Relaxed structures: I4/m Nb4N5(100) on Fm-3m Cu(100)

3 cells of Nb4N5(100) on 14 of Cu(100), with [011] along [01-2]; the film is strained by +3.1% and −1.8% in the plane and −0.2% along its normal. The learned potential PET-MAD placed the film on the substrate, for up to three pairs of terminations. DFT then relaxed up to 6 Å on each side of the interface, with the rest of the substrate held and the rest of the film rigid, and the same atoms of each slab alone.

The interface (98 Cu, 60 N and 48 Nb atoms), relaxed in r2SCAN+rVV10:
206
Lattice="2.5239 7.5718 0 -10.0957 5.0479 0 0 0 38.4" pbc="T T F"
Cu -2.524 2.523 6.64
Cu 0 2.523 6.64
Cu -7.572 5.047 6.64
Cu -5.048 5.047 6.64
Cu -2.524 5.047 6.64
Cu 0 5.047 6.64
Cu -7.572 7.57 6.64
Cu -5.048 7.57 6.64
Cu -2.524 7.57 6.64
Cu 0 7.57 6.64
Cu 2.524 7.571 6.64
Cu -7.572 10.095 6.64
Cu -5.048 10.094 6.64
Cu -2.524 10.094 6.64
Cu -1.263 1.261 8.358
Cu -6.31 3.784 8.358
Cu -3.787 3.784 8.358
Cu -1.263 3.784 8.358
Cu 1.261 3.784 8.358
Cu -8.834 6.308 8.358
Cu -6.31 6.308 8.358
Cu -3.787 6.308 8.358
Cu -1.263 6.308 8.358
Cu 1.261 6.308 8.358
Cu -6.31 8.832 8.358
Cu -3.787 8.832 8.358
Cu -1.263 8.832 8.358
Cu -6.31 11.356 8.358
Cu 0.001 0.001 10.136
Cu -5.047 2.525 10.136
Cu -2.523 2.525 10.136
Cu 0.001 2.525 10.136
Cu -7.571 5.049 10.136
Cu -5.047 5.049 10.136
Cu -2.523 5.049 10.136
Cu 0.001 5.049 10.136
Cu -7.571 7.573 10.136
Cu -5.047 7.573 10.136
Cu -2.523 7.573 10.136
Cu 0.001 7.573 10.136
Cu -7.571 10.097 10.136
Cu -5.047 10.097 10.136
Cu -1.262 1.262 11.889
Cu -6.31 3.786 11.889
Cu -3.786 3.786 11.889
Cu -1.262 3.786 11.889
Cu 1.262 3.786 11.889
Cu -8.834 6.31 11.889
Cu -6.31 6.31 11.889
Cu -3.786 6.31 11.889
Cu -1.262 6.31 11.889
Cu 1.262 6.31 11.889
Cu -6.31 8.834 11.889
Cu -3.786 8.834 11.889
Cu -1.262 8.834 11.889
Cu -6.31 11.358 11.889
Cu -5.067 2.557 13.635
Cu -2.523 5.023 13.632
Cu -7.577 10.101 13.646
Cu -2.524 2.54 13.652
Cu 0.042 2.549 13.669
Cu -7.591 5.034 13.679
Cu -5.075 5.033 13.673
Cu 0.018 5.04 13.671
Cu -10.075 5.074 13.692
Cu -7.594 7.553 13.719
Cu -5.077 7.555 13.709
Cu -2.528 7.563 13.65
Cu 0.011 7.582 13.691
Cu -5.055 10.116 13.686
Cu -1.212 1.389 15.383
Cu -3.739 6.215 15.397
Cu -1.276 6.245 15.39
Cu 1.311 6.272 15.428
Cu -6.38 8.904 15.412
Cu -3.754 8.877 15.387
Cu -1.343 8.924 15.38
Cu -3.799 3.777 15.456
Cu -1.243 3.804 15.466
Cu -6.4 6.164 15.476
Cu -6.304 11.387 15.494
Cu -6.299 3.727 15.582
Cu 1.243 3.822 15.562
Cu -8.828 6.337 15.632
Cu -5.053 7.518 16.787
Cu -0.043 7.651 16.777
Cu -0.169 0.092 17.226
Cu -2.426 4.974 17.2
Cu -2.533 7.523 17.162
Cu -2.612 2.556 17.287
Cu -4.954 5 17.333
Cu -7.484 7.695 17.293
Cu -7.528 10.211 17.294
Cu -5.037 2.518 17.41
Cu -0.034 2.787 17.365
Cu -7.632 4.712 17.403
Cu -5.031 9.832 17.384
Cu 0.055 5.314 17.555
N -0.839 1.12 18.978
N -6.786 7.051 19.052
N -2.558 7.856 19.065
Nb -8.832 6.497 19.237
Nb -4.665 7.356 19.214
Nb -0.461 8.195 19.195
N -4.202 5.432 19.506
N 0.026 6.228 19.544
N -8.36 4.591 19.572
Nb -2.061 5.86 19.845
Nb 2.121 6.692 19.834
Nb -6.28 5.041 19.872
Nb -3.686 3.59 20.232
N -5.757 2.976 20.419
N -1.563 3.798 20.426
Nb 0.503 4.443 20.445
N -7.452 9.688 20.399
Nb -5.404 10.344 20.372
Nb -1.102 1.751 21.035
N -9.098 7.409 21.048
Nb -6.921 7.655 21.08
N -4.882 8.271 21.067
Nb -2.735 8.501 21.078
N -0.691 9.083 21.063
N 1.953 7.421 21.749
N -6.444 5.739 21.785
N -2.266 6.574 21.758
N -3.82 4.035 22.351
N 0.375 4.918 22.411
Nb -7.626 10.549 22.448
N -5.492 10.794 22.398
Nb -5.932 3.796 22.472
Nb -1.806 4.636 22.466
N -1.248 2.596 23.073
N -7.166 8.503 23.104
N -2.945 9.33 23.094
Nb -3.324 2.087 23.242
Nb 0.873 2.913 23.244
Nb -5.04 8.803 23.242
Nb -0.76 0.556 23.704
Nb -6.627 6.467 23.718
Nb -2.431 7.294 23.708
N -0.306 7.611 23.845
N -8.716 5.938 23.854
N -4.498 6.772 23.853
N -6.14 4.457 24.529
Nb -3.997 4.711 24.453
N -1.934 5.299 24.529
Nb 0.21 5.552 24.453
N -7.823 11.188 24.529
Nb -5.679 11.442 24.453
N -3.515 2.803 25.169
N 0.691 3.644 25.169
N -5.198 9.533 25.169
N -0.89 1.149 25.809
N -6.779 7.038 25.809
N -2.572 7.879 25.809
Nb -8.924 6.786 25.884
Nb -4.717 7.627 25.884
Nb -0.511 8.468 25.884
N -8.405 4.701 26.491
N -4.198 5.542 26.491
N 0.008 6.384 26.491
Nb -6.287 5.042 26.649
Nb -2.08 5.883 26.649
Nb 2.126 6.725 26.649
N -5.774 3.023 27.143
Nb -3.682 3.505 27.132
N -1.568 3.864 27.143
Nb 0.524 4.346 27.132
N -7.457 9.754 27.143
Nb -5.365 10.235 27.132
Nb -1.093 1.92 27.807
Nb -6.982 7.81 27.807
Nb -2.775 8.651 27.807
N -9.097 7.431 27.945
N -4.891 8.272 27.945
N -0.684 9.113 27.945
N -6.47 5.79 28.599
N -2.263 6.631 28.599
N 1.943 7.473 28.599
Nb -5.977 3.766 29.244
Nb -1.771 4.607 29.244
Nb -7.66 10.496 29.244
N -3.856 4.127 29.294
N 0.351 4.968 29.294
N -5.538 10.858 29.294
N -1.242 2.574 29.925
N -7.131 8.463 29.925
N -2.925 9.304 29.925
Nb -3.332 2.146 30.318
Nb 0.875 2.987 30.318
Nb -5.014 8.876 30.318
Nb -0.735 0.54 30.386
Nb -6.624 6.43 30.386
Nb -2.418 7.271 30.386
N -8.72 6.07 30.839
N -4.513 6.912 30.839
N -0.306 7.753 30.839
Nb -4.054 4.85 31.135
Nb 0.153 5.691 31.135
Nb -5.736 11.581 31.135
N -6.181 4.583 31.239
N -1.975 5.424 31.239
N -7.864 11.313 31.239
N -3.62 3.079 31.866
N 0.586 3.92 31.866
N -5.303 9.809 31.866

The strained slab of I4/m Nb4N5(100) alone (60 N and 48 Nb atoms), relaxed in r2SCAN+rVV10:
108
Lattice="2.5239 7.5718 0 -10.0957 5.0479 0 0 0 25.92" pbc="T T F"
N -0.872 1.103 6.476
N -6.761 6.992 6.475
N -2.554 7.833 6.476
Nb -8.86 6.5 6.786
Nb -4.653 7.342 6.786
Nb -0.447 8.183 6.786
N -8.414 4.592 7.092
N -4.208 5.434 7.092
N -0.001 6.275 7.092
Nb -6.335 5.129 7.47
Nb -2.128 5.97 7.47
Nb 2.078 6.812 7.47
N -5.828 3.051 7.795
N -1.621 3.893 7.795
N -7.511 9.782 7.795
Nb -3.749 3.608 8.042
Nb 0.457 4.449 8.042
Nb -5.431 10.338 8.042
Nb -1.094 1.913 8.534
Nb -6.983 7.802 8.534
Nb -2.777 8.643 8.534
N -9.086 7.367 8.576
N -4.88 8.208 8.576
N -0.673 9.049 8.576
N -6.479 5.758 9.291
N -2.272 6.599 9.291
N 1.934 7.441 9.291
N -3.869 4.137 9.932
N 0.338 4.979 9.932
N -5.552 10.868 9.932
Nb -5.975 3.72 10.044
Nb -1.768 4.561 10.045
Nb -7.657 10.451 10.045
Nb -3.361 2.088 10.725
N -1.285 2.624 10.655
Nb 0.845 2.929 10.725
N -7.174 8.513 10.654
Nb -5.044 8.818 10.725
N -2.967 9.355 10.654
Nb -0.781 0.616 11.194
Nb -6.67 6.505 11.194
Nb -2.464 7.347 11.194
N -8.741 5.963 11.377
N -4.534 6.805 11.377
N -0.328 7.646 11.377
Nb -4.024 4.732 11.974
Nb 0.182 5.573 11.974
Nb -5.707 11.462 11.974
N -6.168 4.478 12.051
N -1.962 5.319 12.051
N -7.851 11.209 12.051
N -3.543 2.823 12.69
N 0.664 3.665 12.69
N -5.226 9.554 12.69
N -0.917 1.169 13.33
N -6.807 7.058 13.33
N -2.6 7.9 13.33
Nb -8.952 6.806 13.406
Nb -4.745 7.648 13.406
Nb -0.539 8.489 13.406
N -8.433 4.722 14.012
N -4.226 5.563 14.012
N -0.02 6.404 14.012
Nb -6.315 5.063 14.17
Nb -2.108 5.904 14.17
Nb 2.099 6.745 14.17
N -5.802 3.044 14.665
Nb -3.71 3.525 14.653
N -1.596 3.885 14.665
Nb 0.496 4.367 14.653
N -7.485 9.774 14.665
Nb -5.393 10.256 14.653
Nb -1.12 1.941 15.329
Nb -7.01 7.83 15.329
Nb -2.803 8.672 15.329
N -9.125 7.451 15.467
N -4.919 8.293 15.467
N -0.712 9.134 15.467
N -6.498 5.811 16.12
N -2.291 6.652 16.12
N 1.915 7.493 16.12
Nb -6.005 3.786 16.765
N -3.884 4.148 16.816
Nb -1.798 4.628 16.765
N 0.323 4.989 16.816
Nb -7.688 10.517 16.765
N -5.566 10.878 16.816
N -1.27 2.594 17.447
N -7.159 8.484 17.447
N -2.952 9.325 17.447
Nb -3.359 2.166 17.839
Nb 0.847 3.007 17.839
Nb -5.042 8.897 17.839
Nb -0.763 0.561 17.907
Nb -6.652 6.45 17.907
Nb -2.446 7.292 17.907
N -8.747 6.091 18.361
N -4.541 6.932 18.361
N -0.334 7.774 18.361
Nb -4.082 4.871 18.656
Nb 0.125 5.712 18.656
Nb -5.764 11.601 18.656
N -6.209 4.604 18.761
N -2.002 5.445 18.761
N -7.891 11.334 18.761
N -3.648 3.099 19.387
N 0.558 3.941 19.387
N -5.331 9.83 19.387

The interface (98 Cu, 60 N and 48 Nb atoms), relaxed in r2SCAN+rVV10:
206
Lattice="2.5239 7.5718 0 -10.0957 5.0479 0 0 0 38.4" pbc="T T F"
Cu -2.524 2.523 6.777
Cu 0 2.523 6.777
Cu -7.572 5.047 6.777
Cu -5.048 5.047 6.777
Cu -2.524 5.047 6.777
Cu 0 5.047 6.777
Cu -7.572 7.57 6.777
Cu -5.048 7.57 6.777
Cu -2.524 7.57 6.777
Cu 0 7.57 6.777
Cu 2.524 7.571 6.777
Cu -7.572 10.095 6.777
Cu -5.048 10.094 6.777
Cu -2.524 10.094 6.777
Cu -1.263 1.261 8.495
Cu -6.31 3.784 8.495
Cu -3.787 3.784 8.495
Cu -1.263 3.784 8.495
Cu 1.261 3.784 8.495
Cu -8.834 6.308 8.495
Cu -6.31 6.308 8.495
Cu -3.787 6.308 8.495
Cu -1.263 6.308 8.495
Cu 1.261 6.308 8.495
Cu -6.31 8.832 8.495
Cu -3.787 8.832 8.495
Cu -1.263 8.832 8.495
Cu -6.31 11.356 8.495
Cu 0.001 0.001 10.273
Cu -5.047 2.525 10.273
Cu -2.523 2.525 10.273
Cu 0.001 2.525 10.273
Cu -7.571 5.049 10.273
Cu -5.047 5.049 10.273
Cu -2.523 5.049 10.273
Cu 0.001 5.049 10.273
Cu -7.571 7.573 10.273
Cu -5.047 7.573 10.273
Cu -2.523 7.573 10.273
Cu 0.001 7.573 10.273
Cu -7.571 10.097 10.273
Cu -5.047 10.097 10.273
Cu -1.262 1.262 12.027
Cu -6.31 3.786 12.027
Cu -3.786 3.786 12.027
Cu -1.262 3.786 12.027
Cu 1.262 3.786 12.027
Cu -8.834 6.31 12.027
Cu -6.31 6.31 12.027
Cu -3.786 6.31 12.027
Cu -1.262 6.31 12.027
Cu 1.262 6.31 12.027
Cu -6.31 8.834 12.027
Cu -3.786 8.834 12.027
Cu -1.262 8.834 12.027
Cu -6.31 11.358 12.027
Cu -5.052 2.527 13.799
Cu -2.505 2.534 13.799
Cu -0.019 2.522 13.818
Cu -5.063 5.043 13.8
Cu -2.526 5.039 13.804
Cu 0.006 5.049 13.793
Cu -7.59 5.054 13.832
Cu -7.579 7.591 13.817
Cu -5.064 7.572 13.797
Cu -2.517 7.571 13.826
Cu 0.021 7.566 13.821
Cu -7.583 10.11 13.838
Cu -5.071 10.118 13.785
Cu -7.569 12.615 13.834
Cu -3.868 8.867 15.539
Cu -1.215 8.888 15.54
Cu -6.314 3.773 15.579
Cu -3.768 3.798 15.615
Cu -1.272 3.796 15.624
Cu 1.22 3.821 15.6
Cu -8.878 6.347 15.597
Cu -6.322 6.332 15.601
Cu -3.825 6.263 15.554
Cu -1.233 6.255 15.577
Cu -6.288 8.865 15.624
Cu -1.274 1.252 15.664
Cu 1.271 6.323 15.672
Cu -6.294 11.32 15.675
Cu -2.558 7.591 17.009
Cu -7.629 7.623 17.243
Cu -5 2.512 17.347
Cu -5.049 4.992 17.312
Cu -7.557 5.077 17.321
Cu -2.588 2.594 17.364
Cu -10.066 5.036 17.36
Cu -0.003 5.067 17.364
Cu -0.055 2.545 17.503
Cu -5.036 7.461 17.454
Cu -0.151 7.533 17.474
Cu -4.962 10.132 17.53
Cu -7.492 10.151 17.528
Cu -2.563 5.215 17.662
N -1.51 2.881 18.897
N -7.675 8.721 18.862
N -3.5 9.639 18.888
N -5.027 7.227 19.431
N -0.821 8.047 19.387
N -9.225 6.303 19.457
Nb -1.261 0.927 19.604
Nb -7.081 6.784 19.625
Nb -2.94 7.686 19.565
N -2.472 5.658 19.865
N -6.695 4.836 20.079
N 1.765 6.528 20.133
Nb -8.793 4.456 20.303
Nb -4.62 5.292 20.297
Nb -0.307 6.165 20.288
Nb -1.942 3.759 20.52
Nb -7.906 9.578 20.521
Nb -3.642 10.479 20.595
N -4.011 3.255 20.856
N 0.141 4.086 20.891
N -5.755 9.967 20.897
N -1.469 1.744 21.501
Nb 0.65 1.977 21.524
N -7.382 7.641 21.488
Nb -5.223 7.925 21.503
N -3.148 8.471 21.475
Nb -1.008 8.753 21.474
N -8.929 5.089 22.183
N -4.719 5.948 22.169
N -0.528 6.787 22.168
N -6.295 3.446 22.827
N -2.08 4.288 22.801
N -7.985 10.17 22.817
Nb -4.205 4.014 22.933
Nb -0.01 4.851 22.935
Nb -5.925 10.723 22.945
N -3.755 2.002 23.522
N 0.464 2.853 23.549
Nb -1.625 2.323 23.637
Nb -7.495 8.219 23.641
N -5.426 8.733 23.561
Nb -3.313 9.055 23.633
Nb -9.129 5.857 24.099
Nb -4.919 6.697 24.09
Nb -0.708 7.545 24.089
N -6.998 6.187 24.281
N -2.791 7.028 24.281
N 1.415 7.869 24.281
Nb -6.48 4.103 24.886
Nb -2.274 4.945 24.886
Nb -8.163 10.834 24.886
N -4.418 4.691 24.963
N -0.211 5.532 24.963
N -6.1 11.421 24.963
N -1.792 3.036 25.602
N -7.681 8.925 25.602
N -3.475 9.767 25.602
N -9.262 6.43 26.242
N -5.056 7.271 26.242
N -0.849 8.113 26.242
Nb -1.312 1.13 26.318
Nb -7.201 7.019 26.318
Nb -2.994 7.86 26.318
N -6.677 4.916 26.915
N -2.471 5.757 26.915
N 1.736 6.598 26.915
Nb -8.767 4.422 27.051
Nb -4.561 5.263 27.051
Nb -0.354 6.105 27.051
N -4.061 3.267 27.607
Nb -1.969 3.739 27.583
N 0.146 4.108 27.607
Nb -7.858 9.628 27.583
N -5.744 9.997 27.607
Nb -3.652 10.47 27.583
Nb 0.648 2.147 28.257
Nb -5.242 8.037 28.257
Nb -1.035 8.878 28.257
N -1.446 1.687 28.363
N -7.335 7.576 28.363
N -3.129 8.418 28.363
N -8.94 5.144 28.997
N -4.734 5.986 28.997
N -0.527 6.827 28.997
N -6.353 3.549 29.737
Nb -4.251 3.943 29.723
N -2.146 4.39 29.737
Nb -0.044 4.784 29.723
N -8.035 10.279 29.737
Nb -5.933 10.673 29.723
Nb -1.57 2.256 30.249
Nb -7.459 8.146 30.249
Nb -3.252 8.987 30.249
N -3.698 1.96 30.466
N 0.509 2.802 30.466
N -5.38 8.691 30.466
Nb -9.096 5.796 30.796
Nb -4.89 6.637 30.796
Nb -0.683 7.479 30.796
N -7.01 6.298 31.146
N -2.803 7.139 31.146
N 1.404 7.98 31.146
Nb -6.583 4.408 31.531
Nb -2.376 5.249 31.531
Nb 1.83 6.091 31.531
N -4.47 4.778 31.757
N -0.263 5.619 31.757
N -6.152 11.508 31.757

The strained slab of I4/m Nb4N5(100) alone (60 N and 48 Nb atoms), relaxed in r2SCAN+rVV10:
108
Lattice="2.5239 7.5718 0 -10.0957 5.0479 0 0 0 25.92" pbc="T T F"
N -1.783 2.886 6.537
N -7.673 8.775 6.537
N -3.466 9.617 6.537
N -9.312 6.402 7.083
N -5.105 7.243 7.083
N -0.898 8.085 7.083
Nb -1.349 1.105 7.224
Nb -7.238 6.995 7.224
Nb -3.031 7.836 7.224
N -6.775 4.954 7.609
N -2.569 5.796 7.609
N 1.638 6.637 7.609
Nb -8.874 4.598 7.997
Nb -4.668 5.44 7.997
Nb -0.462 6.281 7.997
Nb -2.071 3.823 8.078
Nb -7.961 9.712 8.078
Nb -3.754 10.553 8.078
N -4.156 3.377 8.501
N 0.051 4.218 8.501
N -5.839 10.107 8.501
N -1.562 1.836 9.091
Nb 0.561 2.178 9.138
N -7.451 7.725 9.091
Nb -5.328 8.067 9.138
N -3.244 8.566 9.091
Nb -1.121 8.909 9.138
N -9.026 5.204 9.812
N -4.82 6.045 9.811
N -0.614 6.886 9.811
N -6.383 3.53 10.446
N -2.177 4.371 10.446
N -8.066 10.261 10.446
Nb -4.294 4.013 10.599
Nb -0.088 4.854 10.599
Nb -5.977 10.743 10.6
N -3.847 2.104 11.232
N 0.359 2.945 11.232
N -5.53 8.834 11.232
Nb -1.717 2.416 11.252
Nb -7.606 8.305 11.252
Nb -3.399 9.147 11.252
Nb -9.223 5.98 11.714
Nb -5.016 6.821 11.714
Nb -0.809 7.662 11.714
N -7.091 6.28 11.909
N -2.885 7.122 11.909
N 1.322 7.963 11.909
Nb -6.574 4.197 12.515
Nb -2.367 5.038 12.515
Nb 1.84 5.88 12.515
N -4.511 4.785 12.591
N -0.304 5.626 12.591
N -6.193 11.515 12.591
N -1.885 3.13 13.231
N -7.775 9.019 13.231
N -3.568 9.86 13.231
Nb -1.405 1.224 13.946
N -9.356 6.524 13.87
Nb -7.294 7.113 13.946
N -5.149 7.365 13.87
Nb -3.088 7.954 13.946
N -0.943 8.206 13.87
N -6.771 5.01 14.543
N -2.564 5.851 14.543
N 1.642 6.692 14.543
Nb -8.86 4.516 14.679
Nb -4.654 5.357 14.679
Nb -0.447 6.198 14.679
N -4.154 3.36 15.235
Nb -2.062 3.833 15.211
N 0.052 4.201 15.235
Nb -7.951 9.722 15.211
N -5.837 10.091 15.235
Nb -3.745 10.563 15.211
Nb 0.554 2.241 15.886
Nb -5.335 8.13 15.886
Nb -1.128 8.972 15.886
N -1.539 1.781 15.991
N -7.428 7.67 15.991
N -3.222 8.511 15.991
N -9.034 5.238 16.626
N -4.827 6.079 16.626
N -0.62 6.92 16.626
N -6.446 3.642 17.366
Nb -4.344 4.036 17.351
N -2.239 4.484 17.366
Nb -0.137 4.878 17.351
N -8.129 10.373 17.366
Nb -6.027 10.767 17.351
Nb -1.663 2.35 17.878
Nb -7.552 8.239 17.878
Nb -3.346 9.081 17.878
N -3.791 2.054 18.095
N 0.415 2.895 18.095
N -5.474 8.785 18.095
Nb -9.19 5.89 18.425
Nb -4.983 6.731 18.425
Nb -0.776 7.572 18.425
N -7.103 6.391 18.774
N -2.896 7.233 18.774
N 1.31 8.074 18.774
Nb -6.676 4.502 19.16
Nb -2.47 5.343 19.16
Nb 1.737 6.184 19.16
N -4.563 4.871 19.386
N -0.356 5.713 19.386
N -6.246 11.602 19.386

The interface (98 Cu, 60 N and 48 Nb atoms), relaxed in r2SCAN+rVV10:
206
Lattice="2.5239 7.5718 0 -10.0957 5.0479 0 0 0 40.32" pbc="T T F"
Cu -2.524 2.523 7.453
Cu 0 2.523 7.453
Cu -7.572 5.047 7.453
Cu -5.048 5.047 7.453
Cu -2.524 5.047 7.453
Cu 0 5.047 7.453
Cu -7.572 7.57 7.453
Cu -5.048 7.57 7.453
Cu -2.524 7.57 7.453
Cu 0 7.57 7.453
Cu 2.524 7.571 7.453
Cu -7.572 10.095 7.453
Cu -5.048 10.094 7.453
Cu -2.524 10.094 7.453
Cu -1.263 1.261 9.171
Cu -6.31 3.784 9.171
Cu -3.787 3.784 9.171
Cu -1.263 3.784 9.171
Cu 1.261 3.784 9.171
Cu -8.834 6.308 9.171
Cu -6.31 6.308 9.171
Cu -3.787 6.308 9.171
Cu -1.263 6.308 9.171
Cu 1.261 6.308 9.171
Cu -6.31 8.832 9.171
Cu -3.787 8.832 9.171
Cu -1.263 8.832 9.171
Cu -6.31 11.356 9.171
Cu 0.001 0.001 10.949
Cu -5.047 2.525 10.949
Cu -2.523 2.525 10.949
Cu 0.001 2.525 10.949
Cu -7.571 5.049 10.949
Cu -5.047 5.049 10.949
Cu -2.523 5.049 10.949
Cu 0.001 5.049 10.949
Cu -7.571 7.573 10.949
Cu -5.047 7.573 10.949
Cu -2.523 7.573 10.949
Cu 0.001 7.573 10.949
Cu -7.571 10.097 10.949
Cu -5.047 10.097 10.949
Cu -1.262 1.262 12.703
Cu -6.31 3.786 12.703
Cu -3.786 3.786 12.703
Cu -1.262 3.786 12.703
Cu 1.262 3.786 12.703
Cu -8.834 6.31 12.703
Cu -6.31 6.31 12.703
Cu -3.786 6.31 12.703
Cu -1.262 6.31 12.703
Cu 1.262 6.31 12.703
Cu -6.31 8.834 12.703
Cu -3.786 8.834 12.703
Cu -1.262 8.834 12.703
Cu -6.31 11.358 12.703
Cu -5.056 7.596 14.441
Cu -2.511 2.506 14.498
Cu -0.012 2.522 14.476
Cu -5.048 5.043 14.469
Cu -7.585 5.052 14.485
Cu -2.521 5.051 14.509
Cu 0.015 5.052 14.508
Cu -7.597 7.587 14.497
Cu -2.51 7.578 14.487
Cu 0.029 7.582 14.491
Cu 2.494 7.563 14.508
Cu -7.594 10.091 14.497
Cu -5.049 10.099 14.481
Cu -2.513 10.076 14.466
Cu -3.812 3.743 16.232
Cu -6.275 3.759 16.235
Cu -8.898 6.337 16.249
Cu -6.292 6.342 16.208
Cu -3.877 6.386 16.221
Cu -1.201 6.374 16.218
Cu -3.771 8.833 16.248
Cu -6.345 11.331 16.227
Cu -1.258 3.721 16.276
Cu 1.229 3.799 16.331
Cu -6.298 8.81 16.269
Cu -1.209 8.847 16.327
Cu -1.26 1.239 16.372
Cu 1.273 6.296 16.421
Cu -7.564 5.077 17.739
Cu -2.591 5.128 17.661
Cu -2.558 7.571 18.046
Cu -7.498 9.969 18.019
Cu -2.475 10.047 17.992
Cu -4.996 10.071 18.008
Cu 0.002 2.496 18.075
Cu -0.195 5.017 18.128
Cu -5.094 5.067 18.105
Cu -7.569 7.503 18.064
Cu -5.082 7.617 18.089
Cu 0.029 7.651 18.105
Cu -9.98 5.02 18.246
Cu -2.501 2.673 18.397
N -0.794 5.668 20.016
N -6.782 11.701 20.003
Nb -7.197 4.45 20.114
N -5.053 4.881 20.058
Nb -3.032 5.243 20.096
Nb 1.242 6.119 20.128
N -2.554 3.375 20.537
N -4.246 10.181 20.592
Nb -4.588 2.601 20.738
Nb -0.367 3.519 20.718
N -8.41 9.309 20.669
Nb -6.276 9.382 20.702
N -5.771 7.574 21.238
N 0.127 1.702 21.265
N -1.576 8.365 21.258
Nb -9.528 5.023 22.003
N -7.357 5.14 22.005
Nb -5.314 5.861 22.007
N -3.144 5.963 21.987
Nb -1.1 6.649 21.997
N 1.058 6.816 22
N -4.794 3.625 22.64
N -0.576 4.427 22.613
N -6.444 10.346 22.602
Nb -2.699 3.895 22.776
Nb -8.501 9.818 22.802
Nb -4.304 10.655 22.782
Nb -0.057 2.409 23.296
Nb -5.982 8.294 23.282
Nb -1.743 9.127 23.275
N -2.143 1.923 23.469
N -8.05 7.814 23.465
N -3.847 8.659 23.467
N -9.663 5.453 24.139
Nb -7.522 5.737 24.057
N -5.458 6.296 24.131
Nb -3.325 6.58 24.051
N -1.255 7.124 24.113
Nb 0.882 7.426 24.059
N -7.036 3.81 24.771
N -2.838 4.649 24.766
N 1.377 5.497 24.779
N -0.204 3.007 25.404
N -6.094 8.896 25.404
N -1.887 9.737 25.404
Nb -2.349 2.755 25.479
Nb -8.239 8.644 25.479
Nb -4.032 9.485 25.479
N -7.72 6.56 26.086
N -3.513 7.401 26.086
N 0.693 8.242 26.086
Nb 0.288 1.011 26.244
Nb -5.602 6.901 26.244
Nb -1.395 7.742 26.244
Nb -7.209 4.527 26.71
Nb -3.003 5.368 26.71
Nb 1.204 6.21 26.71
N -5.091 4.867 26.87
N -0.885 5.708 26.87
N -6.774 11.598 26.87
Nb -4.573 2.784 27.475
Nb -0.367 3.625 27.475
Nb -6.256 9.514 27.475
N -2.511 3.371 27.552
N -8.4 9.261 27.552
N -4.193 10.102 27.552
N 0.105 1.725 28.174
N -5.784 7.614 28.174
N -1.577 8.456 28.174
Nb -9.513 4.87 28.91
N -7.373 5.154 28.901
Nb -5.306 5.712 28.91
N -3.166 5.995 28.901
Nb -1.1 6.553 28.91
N 1.04 6.836 28.901
N -4.78 3.624 29.488
N -0.573 4.465 29.488
N -6.462 10.355 29.488
Nb -2.66 3.98 29.576
Nb 1.546 4.821 29.576
Nb -4.343 10.71 29.576
Nb -0.075 2.469 30.149
Nb -5.965 8.358 30.149
Nb -1.758 9.199 30.149
N -2.154 1.939 30.264
N -8.043 7.828 30.264
N -3.837 8.669 30.264
N -9.668 5.446 30.975
N -5.462 6.288 30.975
N -1.255 7.129 30.975
Nb -7.495 5.548 31.064
Nb -3.289 6.39 31.064
Nb 0.918 7.231 31.064
N -7.023 3.798 31.651
N -2.816 4.64 31.651
N 1.39 5.481 31.651
Nb -2.319 2.706 32.112
Nb -8.208 8.595 32.112
Nb -4.001 9.437 32.112
N -4.407 2.208 32.313
N -0.201 3.049 32.313
N -6.09 8.938 32.313
Nb 0.22 1.178 32.769
Nb -5.669 7.067 32.769
Nb -1.462 7.909 32.769
N -7.763 6.59 32.978
N -3.557 7.431 32.978
N 0.65 8.273 32.978
